Relaxed point defects in Li2GeSe3 (Cmc21)

Each is one defect in a periodic cell, named by the atoms that it adds and removes. Nearby atoms may have rearranged, and its site needn't be the most stable one. Unless it was free, the lattice is the bulk crystal's, which may come from another functional.

Li in place of one Ge atom (Ge11Li25Se36, charge -3), relaxed in r2SCAN:
72
Lattice="12.4548 0 0 0 0 -12.9742 6.2274 10.7661 -6.4871" pbc="T T T"
Se 10.474 9.395 -17.083
Se 14.427 9.406 -17.105
Se 6.251 9.417 -16.673
Ge 12.457 8.376 -16.486
Li 8.373 8.139 -16.183
Li 16.556 8.157 -16.243
Ge 6.225 9.437 -14.351
Se 6.225 4.688 -14.007
Se 12.468 8.268 -14.014
Se 10.515 4.886 -13.763
Se 14.394 4.865 -13.784
Se 16.696 8.397 -13.668
Se 12.459 1.265 -13.591
Se 8.195 8.411 -13.612
Ge 6.233 2.389 -13.246
Ge 12.465 5.981 -13.186
Li 10.363 9.635 -13.213
Li 14.564 9.635 -13.177
Li 4.148 5.978 -13.116
Li 8.294 5.985 -13.097
Li 2.142 2.437 -12.662
Li 10.317 2.44 -12.662
Li 12.461 1.135 -10.829
Se 6.235 2.49 -10.797
Se 12.482 6.111 -10.729
Se 10.512 9.433 -10.672
Se 4.311 5.896 -10.587
Se 8.16 5.887 -10.573
Se 14.42 9.444 -10.64
Se 2.08 2.316 -10.228
Se 10.38 2.306 -10.229
Se 6.212 9.689 -10.231
Li 10.34 4.689 -9.972
Li 14.61 4.695 -9.953
Ge 6.231 4.779 -9.983
Ge 12.463 8.418 -9.973
Li 4.158 1.162 -9.942
Li 8.307 1.154 -9.928
Li 8.393 8.306 -9.791
Li 16.51 8.289 -9.747
Li 1.998 2.485 -7.684
Li 10.423 2.507 -7.684
Ge 6.233 9.831 -7.744
Se 6.227 4.636 -7.517
Se 12.458 8.423 -7.505
Se 4.285 1.292 -7.389
Se 8.156 1.284 -7.379
Se 10.47 5.141 -7.417
Se 14.426 5.116 -7.398
Se 8.167 8.591 -7.276
Se 16.76 8.589 -7.241
Se 12.432 0.954 -7.042
Ge 12.45 6.093 -6.763
Ge 6.221 2.319 -6.738
Li 14.592 9.748 -6.668
Li 4.222 6.121 -6.637
Li 8.226 6.137 -6.625
Li 10.32 9.741 -6.642
Ge 12.448 1.18 -4.603
Se 1.98 2.284 -4.253
Se 10.476 2.326 -4.281
Se 6.223 2.422 -4.257
Se 12.457 6.085 -4.276
Se 4.234 5.71 -4.123
Se 8.224 5.709 -4.112
Li 4.06 1.12 -3.457
Li 8.404 1.153 -3.477
Ge 6.227 4.723 -3.501
Li 10.457 4.611 -3.308
Li 14.462 4.598 -3.34
Se 4.239 1.412 -0.913
Se 8.228 1.424 -0.927

Li in place of one Ge atom (Ge11Li25Se36, charge -2, atomic moments summing to 0.6 μB), loosely relaxed in r2SCAN:
72
Lattice="12.4548 0 0 0 0 -12.9742 6.2274 10.7661 -6.4871" pbc="T T T"
Se 10.457 9.379 -17.1
Se 14.451 9.394 -17.129
Se 6.265 9.264 -16.668
Ge 12.463 8.41 -16.482
Li 16.524 8.084 -16.208
Li 8.423 8.057 -16.134
Ge 6.225 9.382 -14.346
Se 6.22 4.68 -14.008
Se 12.474 8.311 -14.014
Se 4.216 1.431 -13.816
Se 8.246 1.449 -13.819
Se 10.527 4.918 -13.782
Se 14.392 4.893 -13.799
Se 12.459 1.23 -13.684
Se 8.209 8.393 -13.58
Se 16.68 8.385 -13.649
Ge 6.227 2.407 -13.199
Ge 12.469 6.023 -13.2
Li 10.351 9.69 -13.222
Li 14.584 9.7 -13.176
Li 4.154 5.966 -13.129
Li 8.288 5.961 -13.117
Li 2.041 2.514 -12.702
Li 10.421 2.522 -12.701
Li 12.461 0.781 -11.137
Se 6.231 2.454 -10.749
Se 12.477 6.19 -10.748
Se 10.498 9.49 -10.671
Se 4.284 5.806 -10.598
Se 8.18 5.792 -10.591
Se 14.43 9.501 -10.636
Se 6.204 9.627 -10.306
Se 1.713 2.372 -10.176
Se 10.749 2.368 -10.182
Li 4.009 1.148 -9.989
Li 8.449 1.147 -9.985
Ge 6.228 4.756 -9.957
Ge 12.459 8.499 -9.988
Li 10.423 4.778 -9.901
Li 14.516 4.78 -9.89
Li 8.41 8.254 -9.855
Li 16.479 8.239 -9.797
Ge 6.226 9.787 -7.839
Se 4.282 1.35 -7.459
Se 8.166 1.346 -7.453
Se 6.227 4.682 -7.501
Se 12.447 8.472 -7.516
Li 1.989 2.536 -7.377
Li 10.448 2.554 -7.358
Se 10.473 5.18 -7.385
Se 14.42 5.159 -7.377
Se 8.162 8.578 -7.323
Se 16.758 8.573 -7.278
Se 12.443 0.904 -7.065
Ge 6.224 2.361 -6.768
Ge 12.45 6.152 -6.742
Li 10.305 9.73 -6.658
Li 14.592 9.737 -6.696
Li 4.217 6.14 -6.604
Li 8.228 6.164 -6.587
Ge 12.449 1.128 -4.649
Se 1.959 2.274 -4.3
Se 10.494 2.314 -4.343
Se 6.23 2.381 -4.275
Se 12.455 6.12 -4.267
Se 4.234 5.664 -4.115
Se 8.232 5.661 -4.103
Ge 6.231 4.681 -3.506
Li 4.03 1.148 -3.402
Li 8.439 1.18 -3.41
Li 14.444 4.583 -3.353
Li 10.476 4.585 -3.324

Ge in place of one Se atom (Ge13Li24Se35, charge -2), loosely relaxed in r2SCAN:
72
Lattice="12.4548 0 0 0 0 -12.9742 6.2274 10.7661 -6.4871" pbc="T T T"
Se 14.445 9.378 -17.107
Se 10.519 9.575 -17.132
Se 6.246 9.655 -16.757
Li 8.414 8.139 -16.587
Ge 12.419 8.463 -16.463
Li 16.523 8.152 -16.201
Ge 6.415 9.687 -14.206
Se 8.195 8.163 -14.051
Se 6.158 4.626 -14.029
Se 12.376 8.439 -14.004
Se 14.485 5.202 -13.878
Se 10.571 4.983 -13.847
Se 16.848 8.557 -13.704
Se 12.299 1.064 -13.526
Li 2.052 2.571 -13.543
Li 14.658 9.74 -13.328
Ge 6.185 2.344 -13.226
Ge 12.485 6.122 -13.224
Li 10.024 9.597 -13.208
Li 8.243 5.9 -13.121
Li 4.272 6.157 -13.064
Li 10.2 2.59 -12.994
Ge 12.445 1.13 -11.079
Se 1.948 2.343 -10.876
Se 6.14 2.4 -10.75
Se 12.499 6.104 -10.761
Se 14.388 9.463 -10.741
Se 4.222 5.748 -10.592
Se 8.161 5.74 -10.619
Se 10.445 9.348 -10.639
Se 10.512 2.279 -10.505
Se 6.371 9.644 -10.188
Ge 6.194 4.701 -9.953
Li 16.558 8.27 -9.994
Ge 12.467 8.41 -10.027
Li 8.348 1.074 -9.914
Li 10.434 4.726 -9.922
Li 14.498 4.619 -9.771
Li 3.766 1.139 -9.574
Li 8.449 8.103 -9.644
Ge 6.196 9.552 -7.794
Se 6.161 4.513 -7.572
Se 12.544 8.386 -7.556
Se 8.512 1.42 -7.435
Se 10.473 5.149 -7.422
Se 16.64 8.473 -7.393
Ge 13.023 1.349 -7.177
Se 14.346 4.874 -7.228
Se 2.981 1.223 -7.148
Se 8.134 8.457 -7.097
Ge 6.247 1.966 -7.033
Li 4.199 6.037 -6.83
Li 8.111 5.947 -6.692
Ge 12.461 6.101 -6.731
Li 10.378 9.648 -6.704
Li 14.6 9.77 -6.659
Li 10.45 2.752 -6.57
Li 3.269 3.182 -5.507
Ge 12.678 1.195 -4.671
Se 6.075 2.373 -4.401
Se 12.342 6.166 -4.27
Se 8.189 5.592 -4.191
Se 4.273 5.725 -4.241
Se 10.605 2.19 -4.1
Li 8.284 1.169 -3.567
Se 1.928 2.34 -3.468
Ge 6.202 4.597 -3.548
Li 4.105 1.024 -3.443
Li 10.413 4.577 -3.378
Li 14.418 4.872 -3.375
Se 8.184 1.407 -0.961
Se 4.275 1.279 -0.938

Ge in place of one Se atom (Ge13Li24Se35, charge -1, atomic moments summing to 0.6 μB), relaxed in r2SCAN:
72
Lattice="12.4548 0 0 0 0 -12.9742 6.2274 10.7661 -6.4871" pbc="T T T"
Se 10.521 9.557 -17.16
Se 14.442 9.367 -17.12
Se 6.269 9.624 -16.824
Li 8.451 8.109 -16.628
Ge 12.42 8.448 -16.478
Li 16.495 8.1 -16.261
Ge 6.406 9.581 -14.343
Se 8.238 8.161 -14.083
Se 6.154 4.639 -14.04
Se 12.377 8.415 -14.018
Se 14.491 5.193 -13.887
Se 10.577 4.943 -13.794
Se 16.846 8.546 -13.756
Se 12.251 1.105 -13.51
Li 2.055 2.575 -13.545
Li 14.638 9.73 -13.331
Ge 6.188 2.359 -13.223
Ge 12.493 6.108 -13.219
Li 10.084 9.588 -13.219
Li 8.241 5.885 -13.129
Li 4.263 6.135 -13.042
Li 10.167 2.614 -12.79
Ge 12.485 1.145 -11.072
Se 1.998 2.336 -10.889
Se 6.136 2.407 -10.752
Se 12.518 6.119 -10.763
Se 10.452 9.351 -10.653
Se 14.392 9.488 -10.746
Se 4.2 5.756 -10.56
Se 8.13 5.758 -10.62
Se 10.597 2.241 -10.297
Se 6.33 9.693 -10.215
Li 8.339 1.068 -9.956
Li 10.425 4.762 -9.977
Li 16.513 8.268 -9.954
Ge 12.477 8.422 -10.031
Ge 6.177 4.704 -9.946
Li 14.481 4.605 -9.771
Li 3.841 1.124 -9.669
Li 8.45 8.121 -9.652
Ge 6.175 9.599 -7.788
Se 6.142 4.507 -7.562
Se 12.573 8.374 -7.566
Se 8.458 1.399 -7.462
Se 10.407 5.246 -7.485
Se 16.647 8.479 -7.373
Se 3.13 1.27 -7.158
Se 14.245 4.763 -7.225
Se 8.118 8.512 -7.123
Ge 0.773 1.087 -7.018
Ge 6.221 1.987 -7.005
Li 4.128 6.002 -6.904
Li 8.052 6.009 -6.689
Ge 12.422 6.091 -6.742
Li 10.408 9.646 -6.733
Li 14.595 9.777 -6.667
Li 10.192 2.918 -6.548
Li 3.318 3.247 -5.474
Ge 12.663 1.248 -4.575
Se 6.111 2.357 -4.386
Se 4.264 5.674 -4.293
Se 12.333 6.157 -4.28
Se 10.595 2.253 -4.167
Se 8.195 5.572 -4.206
Ge 6.204 4.587 -3.554
Li 8.301 1.165 -3.49
Se 1.964 2.34 -3.474
Li 4.154 1.004 -3.434
Li 14.408 4.887 -3.38
Li 10.416 4.615 -3.32
Se 4.287 1.285 -0.948
Se 8.216 1.44 -0.9

Ge in place of one Li atom (Ge13Li23Se36, charge +3), loosely relaxed in r2SCAN:
72
Lattice="12.4548 0 0 0 0 -12.9742 6.2274 10.7661 -6.4871" pbc="T T T"
Li 8.288 8.304 -17.247
Se 10.53 9.536 -17.228
Se 14.438 9.286 -17.115
Se 6.095 9.583 -16.67
Ge 12.398 8.384 -16.549
Li 16.384 8.175 -16.006
Ge 6.198 9.505 -14.24
Se 8.296 8.219 -14.116
Se 12.337 8.357 -14.057
Se 4.261 1.775 -14.009
Se 6.395 4.767 -13.992
Se 14.056 4.835 -13.925
Se 10.284 4.977 -13.793
Se 12.513 1.141 -13.374
Li 3.994 5.899 -13.375
Se 16.795 8.453 -13.437
Ge 6.336 2.361 -13.226
Ge 12.359 6.156 -13.151
Li 14.49 9.682 -13.215
Ge 8.26 6.065 -13.111
Li 10.345 9.763 -13.139
Li 10.206 2.354 -12.98
Li 2.232 2.626 -12.709
Ge 12.405 1.138 -10.914
Se 6.365 2.424 -10.796
Se 4.154 5.694 -10.772
Se 12.382 6.112 -10.75
Se 8.124 5.913 -10.713
Se 14.44 9.306 -10.698
Se 10.496 9.484 -10.641
Se 10.426 2.223 -10.464
Se 1.895 2.164 -10.228
Ge 6.069 4.685 -10.073
Se 6.236 9.593 -10.114
Ge 12.444 8.424 -9.979
Li 8.355 0.917 -9.897
Li 4.209 1.123 -9.929
Li 10.436 4.664 -9.944
Li 14.409 4.664 -9.791
Li 16.428 8.095 -9.675
Li 8.515 8.412 -9.602
Se 6.281 4.728 -7.66
Ge 6.23 9.634 -7.663
Se 10.533 4.956 -7.462
Se 12.397 8.371 -7.543
Se 4.307 1.446 -7.428
Se 8.263 1.355 -7.424
Se 14.458 5.098 -7.305
Se 16.748 8.513 -7.145
Se 8.227 8.588 -7.067
Se 12.738 0.923 -6.898
Ge 6.312 2.402 -6.837
Li 8.356 6.056 -6.801
Ge 12.434 6.07 -6.769
Li 10.388 9.97 -6.822
Li 10.412 2.52 -6.651
Li 14.517 9.65 -6.666
Li 4.233 6.098 -6.482
Li 2.342 2.697 -6.429
Ge 12.51 1.084 -4.444
Se 6.3 2.514 -4.369
Se 8.297 5.763 -4.285
Se 12.334 6.098 -4.312
Se 10.53 2.201 -4.089
Se 1.977 2.229 -3.902
Se 4.294 5.797 -3.912
Ge 6.339 4.803 -3.654
Li 8.346 1.004 -3.626
Li 4.233 1.167 -3.543
Li 10.388 4.624 -3.473
Li 14.372 4.711 -3.505
Se 8.187 1.292 -1.041

Ge in place of one Li atom (Ge13Li23Se36, charge +1), loosely relaxed in r2SCAN:
72
Lattice="12.4548 0 0 0 0 -12.9742 6.2274 10.7661 -6.4871" pbc="T T T"
Se 10.461 9.312 -17.158
Se 14.38 9.467 -17.176
Se 6.197 9.582 -16.726
Ge 12.467 8.381 -16.506
Li 16.401 8.138 -16.415
Li 8.437 8.175 -16.123
Ge 6.042 9.529 -14.267
Se 12.458 8.304 -14.053
Se 6.256 4.704 -14.022
Se 14.339 4.879 -13.856
Se 16.589 8.309 -13.875
Se 10.409 5.05 -13.842
Se 8.069 8.666 -13.582
Se 12.525 1.146 -13.412
Ge 6.258 2.412 -13.267
Li 4.141 5.909 -13.158
Ge 12.411 6.011 -13.247
Li 10.376 9.741 -13.226
Li 14.546 9.668 -13.211
Li 10.257 2.582 -13.084
Li 8.226 6.168 -13.067
Li 2.259 2.57 -12.851
Ge 12.424 1.108 -10.961
Se 6.301 2.47 -10.808
Se 12.451 6.096 -10.794
Se 10.547 9.438 -10.684
Se 14.472 9.384 -10.683
Se 4.327 5.8 -10.635
Se 8.255 5.798 -10.573
Se 10.466 2.233 -10.531
Se 1.932 2.2 -10.308
Se 6.353 9.656 -10.207
Li 4.221 1.027 -10.12
Ge 6.282 4.756 -10.002
Li 14.538 4.76 -10.025
Ge 12.5 8.389 -10.039
Li 10.453 4.67 -9.88
Li 8.32 1.074 -9.833
Li 16.553 8.213 -9.807
Li 8.551 8.203 -9.722
Ge 6.265 9.645 -7.738
Se 12.482 8.291 -7.569
Se 4.357 1.424 -7.55
Se 6.311 4.715 -7.535
Se 14.545 5.089 -7.451
Se 8.258 1.411 -7.296
Se 10.601 4.88 -7.346
Se 16.742 8.556 -7.265
Ge 1.958 2.447 -7.166
Se 8.217 8.548 -7.192
Se 11.836 0.997 -6.965
Ge 6.285 2.452 -6.728
Ge 12.499 6.022 -6.732
Li 8.367 6.07 -6.693
Li 10.425 9.725 -6.714
Li 14.536 9.732 -6.731
Li 4.356 6.123 -6.613
Li 9.924 2.805 -6.039
Ge 12.382 1.106 -4.596
Se 1.983 2.249 -4.518
Se 6.241 2.451 -4.288
Se 12.547 6.071 -4.291
Se 4.245 5.7 -4.153
Se 8.192 5.799 -4.154
Se 10.615 2.243 -3.65
Li 8.328 1.054 -3.513
Ge 6.242 4.751 -3.503
Li 4.137 1.112 -3.448
Li 14.527 4.584 -3.386
Li 10.442 4.798 -3.372
Se 8.186 1.378 -0.996
Se 4.253 1.415 -0.902

Ge in place of one Li atom (Ge13Li23Se36, charge +2, atomic moments summing to 0.7 μB), loosely relaxed in r2SCAN:
72
Lattice="12.4548 0 0 0 0 -12.9742 6.2274 10.7661 -6.4871" pbc="T T T"
Se 10.476 9.288 -17.165
Se 14.389 9.436 -17.199
Se 6.25 9.559 -16.758
Ge 12.48 8.356 -16.519
Li 16.423 8.195 -16.359
Li 8.5 8.124 -16.112
Ge 6.149 9.552 -14.318
Se 12.473 8.274 -14.065
Se 6.194 4.722 -14.015
Se 10.418 5.011 -13.863
Se 4.235 1.387 -13.807
Se 14.369 4.873 -13.8
Se 16.638 8.496 -13.798
Se 8.119 8.626 -13.588
Se 12.555 1.178 -13.407
Ge 6.238 2.431 -13.261
Ge 12.409 5.983 -13.252
Li 10.404 9.702 -13.234
Li 14.474 9.697 -13.185
Li 10.242 2.57 -13.067
Li 4.125 6.038 -13.14
Li 8.225 6.109 -13.085
Li 2.267 2.57 -12.795
Ge 12.411 1.092 -10.963
Se 6.296 2.489 -10.81
Se 12.413 6.071 -10.801
Se 14.486 9.34 -10.683
Se 10.572 9.437 -10.682
Se 4.311 5.837 -10.612
Se 8.242 5.804 -10.577
Se 10.448 2.193 -10.513
Li 4.199 1.032 -10.275
Se 1.894 2.161 -10.163
Se 6.395 9.676 -10.204
Li 14.526 4.736 -10.123
Ge 6.265 4.777 -10.01
Ge 12.508 8.356 -10.046
Li 8.283 1.045 -9.871
Li 10.42 4.648 -9.896
Li 16.576 8.237 -9.76
Li 8.584 8.193 -9.727
Ge 6.309 9.664 -7.721
Se 4.295 1.422 -7.61
Se 12.563 8.232 -7.573
Se 6.256 4.736 -7.532
Se 14.48 4.974 -7.494
Se 10.525 4.9 -7.361
Se 8.138 1.396 -7.335
Se 8.255 8.554 -7.205
Se 16.778 8.603 -7.221
Ge 2.016 2.467 -7.082
Se 12.094 1.112 -7.036
Ge 6.214 2.497 -6.706
Ge 12.44 5.979 -6.719
Li 8.307 6.09 -6.666
Li 10.492 9.676 -6.717
Li 14.562 9.779 -6.744
Li 4.308 6.136 -6.611
Li 9.902 2.776 -6.126
Ge 12.408 1.113 -4.581
Se 2.01 2.288 -4.522
Se 6.187 2.462 -4.282
Se 12.539 6.032 -4.293
Se 4.226 5.758 -4.135
Se 8.175 5.778 -4.146
Se 10.587 2.213 -3.728
Li 8.284 1.017 -3.541
Ge 6.209 4.771 -3.489
Li 4.149 1.071 -3.368
Li 10.423 4.772 -3.39
Li 14.555 4.636 -3.331
Se 8.164 1.418 -1.031

One interstitial Li atom (Ge24Li49Se72, charge +1), relaxed in r2SCAN:
145
Lattice="6.2274 10.7661 6.4871 -12.4548 0 6.4871 6.2274 -10.7661 12.9742" pbc="T T T"
Ge -0.003 1.157 1.963
Se 1.958 2.229 2.522
Se -0.003 -1.154 2.733
Ge -0.002 -1.091 5.161
Se -8.192 1.367 5.543
Se -4.264 1.362 5.538
Se -1.974 4.995 5.604
Se 1.962 4.993 5.611
Se 4.264 8.538 5.758
Se -1.891 -2.263 5.855
Se 1.888 -2.262 5.853
Se -0.007 1.151 5.983
Li 2.173 -4.836 6.155
Li -4.169 -1.07 6.25
Ge -6.226 2.376 6.204
Ge -0.007 6.028 6.22
Li -8.305 -1.057 6.265
Li 4.181 6.073 6.339
Li 2.242 2.587 6.438
Li -2.25 2.598 6.456
Li 0.003 -3.226 7.6
Ge 0.003 1.151 8.458
Se -1.888 -4.858 8.748
Se -6.23 2.447 8.66
Se -0.015 6.084 8.679
Se 1.893 -4.859 8.753
Se -8.214 -1.393 8.807
Se -4.278 -1.383 8.777
Se 4.269 -1.395 8.78
Se 1.981 9.378 8.814
Se -4.272 5.777 8.853
Se 4.253 5.785 8.87
Se -1.958 2.236 8.992
Se 1.975 2.22 8.976
Se -0.002 -1.119 9.313
Ge -6.239 -2.398 9.447
Ge 0 8.375 9.443
Ge 0.001 -6.018 9.464
Li 4.165 -6.002 9.517
Li 4.181 1.039 9.488
Li -8.285 1.05 9.491
Li -4.174 1.054 9.487
Ge -6.24 4.745 9.463
Li 2.007 4.697 9.526
Ge 6.224 4.743 9.459
Li -2.049 4.713 9.585
Li -10.238 -2.596 9.741
Li -4.006 8.194 9.695
Li 4.002 8.169 9.741
Li -2.313 -2.527 9.855
Li 2.307 -2.53 9.863
Ge -0.001 -1.146 11.805
Se 0.011 -6.062 11.906
Se -6.228 -2.452 11.903
Se 6.227 -2.448 11.899
Se -6.251 4.678 11.925
Se 6.23 4.695 11.923
Se -0.005 8.31 11.905
Se -8.189 1.351 12.024
Se -4.267 1.38 12.014
Se 4.264 1.393 12.021
Se 1.865 4.91 12.049
Se -4.193 -5.752 12.059
Se 4.243 -5.76 12.054
Se -2.02 4.997 12.105
Se -4.276 8.534 12.237
Se -1.964 -2.23 12.334
Se 1.963 -2.226 12.341
Se -0.004 1.145 12.505
Li 4.06 5.931 12.635
Ge 0.003 -8.379 12.682
Ge -6.164 -4.742 12.699
Ge 6.212 -4.741 12.704
Li -8.293 -1.076 12.747
Ge -6.233 2.385 12.676
Ge 6.23 2.398 12.679
Ge -0.048 6.021 12.703
Li -4.187 -1.031 12.755
Li 4.191 -1.032 12.761
Li -4.234 6.077 12.832
Li 4.002 -8.164 12.938
Li -2.007 -4.706 12.867
Li 2.046 -4.713 12.854
Li -2.244 2.586 12.957
Li 2.218 2.553 12.97
Ge 0.006 1.163 14.98
Se -0.008 -8.314 15.137
Se -6.226 2.455 15.14
Se 6.228 2.471 15.146
Se -6.208 -4.693 15.156
Se 6.21 -4.687 15.162
Se 0.009 6.08 15.161
Se -4.263 -1.381 15.269
Se 4.266 -1.373 15.275
Se 8.188 -1.381 15.259
Se -1.966 -4.99 15.362
Se 1.968 -4.995 15.352
Se -4.259 5.789 15.36
Se -4.268 -8.512 15.48
Se 4.26 -8.533 15.481
Se -1.968 2.24 15.487
Se 1.964 2.273 15.502
Se 0.018 -1.115 15.748
Ge -6.218 -2.402 15.932
Ge 6.228 -2.392 15.93
Li -2.073 -9.712 15.985
Li 2.051 -9.713 15.98
Ge 0.001 -6.027 15.968
Li -4.165 1.048 15.979
Li 8.305 1.041 15.984
Li 4.151 1.051 15.986
Li -2.012 4.701 16.022
Li 2.082 4.769 16.012
Li -4.192 -6.063 16.081
Li 4.193 -6.066 16.071
Li 8.249 -6.059 16.065
Li -2.211 -2.573 16.198
Li 2.232 -2.582 16.205
Ge 0.008 -1.134 18.213
Se 0.001 -6.094 18.423
Se 6.232 -2.446 18.388
Se -4.262 1.388 18.512
Se 4.262 1.398 18.502
Se 8.196 1.385 18.509
Se -1.855 4.918 18.541
Se -4.273 -5.774 18.588
Se -1.955 -2.23 18.732
Se 1.965 -2.238 18.74
Se -6.227 -9.614 18.97
Se 0.012 1.146 18.984
Li -4.159 -1.054 19.221
Li 4.165 -1.044 19.214
Li 8.294 -1.047 19.249
Li -2.037 -4.703 19.305
Li 2.026 -4.705 19.312
Li -3.995 -8.181 19.439
Li -2.202 2.545 19.438
Li 2.23 2.604 19.434
Ge -0.008 1.164 21.448
Se 4.273 -1.371 21.746
Se -1.98 -4.991 21.821
Se -1.971 2.266 21.977
Se -0.012 -1.117 22.222
Li -2.23 -2.581 22.679
Ge -0.006 -1.131 24.681
